Relaxed crystal structures

Hf2NbWN2 (P4mm), relaxed in r2SCAN:
{"group": "P4mm", "cell": {"a": 3.253, "c": 7.744}, "sites": [["W", "1a", 0, 0, 0], ["N", "1a", 0, 0, 0.2788], ["Hf", "1b", 0.5, 0.5, 0.2556], ["Hf", "1a", 0, 0, 0.5619], ["N", "1b", 0.5, 0.5, 0.5435], ["Nb", "1b", 0.5, 0.5, 0.8308]]}

Hf3WN3 (P4/nmm), relaxed in r2SCAN:
{"group": "P4/nmm", "origin": 2, "cell": {"a": 3.195, "c": 16.87}, "sites": [["W", "2c", 0.25, 0.25, 0.0417], ["N", "2c", 0.25, 0.25, 0.1701], ["Hf", "2c", 0.25, 0.25, 0.2969], ["N", "2c", 0.25, 0.25, 0.4291], ["Hf", "2c", 0.25, 0.25, 0.5638], ["N", "2c", 0.25, 0.25, 0.7025], ["Hf", "2c", 0.25, 0.25, 0.8445]]}

Hf4WN4 (P4/nmm), no spin, relaxed in r2SCAN:
{"group": "P4/nmm", "origin": 2, "cell": {"a": 3.193, "c": 21.431}, "sites": [["W", "2c", 0.25, 0.25, 0.0327], ["N", "2c", 0.25, 0.25, 0.1342], ["Hf", "2c", 0.25, 0.25, 0.2345], ["N", "2c", 0.25, 0.25, 0.339], ["Hf", "2c", 0.25, 0.25, 0.4451], ["N", "2c", 0.25, 0.25, 0.5509], ["Hf", "2c", 0.25, 0.25, 0.6572], ["N", "2c", 0.25, 0.25, 0.766], ["Hf", "2c", 0.25, 0.25, 0.8776]]}
